Relaxed structures: In0.4375Ga0.5625As0.25P0.75/In0.4375Al0.5Ga0.0625As0.6875P0.3125 on In0.375Al0.625As(001)

Each layer is strained to the substrate's lattice, and an alloy is one quasirandom cell.

Bulk In0.4375Ga0.5625As0.25P0.75, strained in its (001) plane (4 As, 9 Ga, 7 In and 12 P atoms), relaxed in r2SCAN+rVV10:
32
Lattice="8.235 0 0 0 8.235 0 0 0 11.0847" pbc="T T T"
In 8.169 8.182 0.638
In 4.136 4.214 0.719
In 8.208 4.182 0.679
Ga 4.187 8.125 0.675
As 2.157 8.134 2.06
P 6.075 8.105 2.093
P 2.047 4.223 2.183
P 6.183 4.232 2.206
In 6.138 2.02 3.49
Ga 2.084 6.173 3.549
Ga 6.151 6.203 3.51
In 2.097 2.063 3.552
P 8.204 6.281 4.767
P 8.213 1.954 4.943
P 4.153 6.174 4.873
P 4.144 2.066 5.054
Ga 4.19 4.164 6.246
In 8.168 4.17 6.225
Ga 4.184 8.193 6.231
Ga 8.166 8.183 6.201
As 2.05 8.132 7.495
As 2.16 4.225 7.606
P 6.183 8.216 7.587
P 6.076 4.132 7.688
Ga 6.179 2.035 8.931
Ga 6.153 6.199 8.935
In 2.048 2.024 8.999
Ga 2.092 6.218 8.998
P 8.224 6.171 10.177
P 8.11 2.073 10.322
P 4.141 6.273 10.284
As 4.232 1.959 10.439

A superlattice of the two layers (12 Al, 22 As, 13 Ga, 23 In and 26 P atoms), relaxed in r2SCAN:
96
Lattice="8.235 0 0 0 8.235 0 0 0 33.8265" pbc="T T T"
In 8.211 0.03 0.712
Ga 4.153 8.204 0.665
In 0.01 4.09 0.761
In 4.115 4.127 0.772
P 6.06 8.147 2.078
As 2.182 8.17 2.131
P 6.182 4.202 2.225
P 2.061 4.193 2.27
In 6.131 2.016 3.539
Ga 6.147 6.214 3.487
In 2.107 2.061 3.65
Ga 2.097 6.178 3.576
P 8.197 6.287 4.766
P 4.169 6.176 4.885
P 8.203 1.954 4.989
P 4.158 2.068 5.117
In 8.164 4.184 6.245
Ga 8.162 8.175 6.222
Ga 4.201 4.176 6.277
Ga 4.193 8.186 6.254
As 2.053 8.127 7.501
As 2.163 4.231 7.623
P 6.184 8.211 7.6
P 6.077 4.138 7.715
Ga 6.174 2.029 8.938
Ga 6.149 6.208 8.943
In 2.052 2.019 9.005
Ga 2.096 6.226 9.008
P 8.219 6.177 10.162
P 8.106 2.068 10.315
P 4.144 6.293 10.294
As 4.234 1.943 10.455
In 8.198 4.188 11.732
In 8.156 8.175 11.707
In 4.139 4.22 11.775
Ga 4.193 8.12 11.809
As 2.118 8.117 13.146
P 2.042 4.237 13.2
P 6.109 8.098 13.221
P 6.18 4.243 13.255
In 2.055 2.089 14.556
In 6.169 2.054 14.561
Ga 2.046 6.141 14.617
Ga 6.175 6.166 14.621
P 8.223 6.102 15.933
P 4.116 6.174 15.894
P 0.001 2.139 16.031
P 4.107 2.058 16.001
Al 8.233 4.13 17.317
In 4.104 4.136 17.42
In 4.134 8.219 17.427
In 8.214 8.219 17.4
As 6.307 4.033 18.819
P 6.186 0.093 18.916
As 1.913 4.129 18.864
As 2.045 8.228 18.982
Al 6.258 2.039 20.268
Al 1.978 2.083 20.27
Al 2.014 6.152 20.27
In 6.218 6.195 20.287
As 4.104 2.149 21.538
P 0.017 2.035 21.662
As 4.004 6.093 21.669
As 0.117 6.199 21.785
Al 0.043 4.052 22.986
Al 4.062 4.083 23.032
In 4.053 0.042 23.114
Al 0.043 0.065 23.08
As 6.186 4.101 24.249
P 6.295 0.022 24.363
As 2.033 4.083 24.459
P 1.917 0.026 24.563
Ga 2.004 6.196 25.83
In 6.227 6.182 25.81
Al 1.978 2.033 25.865
In 6.267 2.062 25.857
As 4.02 2.031 27.178
As 4.027 6.205 27.223
P 0.12 2.16 27.327
As 0.092 6.078 27.371
In 4.062 4.087 28.744
In 4.107 0.035 28.819
In 0.024 0.064 28.775
Al 0.068 4.045 28.768
As 6.269 3.979 30.148
P 6.197 0.127 30.248
As 1.978 4.083 30.334
As 2.048 0.021 30.408
In 6.199 6.186 31.56
Al 6.226 2.029 31.663
Al 2.058 6.163 31.664
Al 2.021 2.059 31.765
P 8.216 2.071 33.02
As 0.084 6.161 33.043
As 4.147 1.989 33.063
As 4.057 6.229 33.054
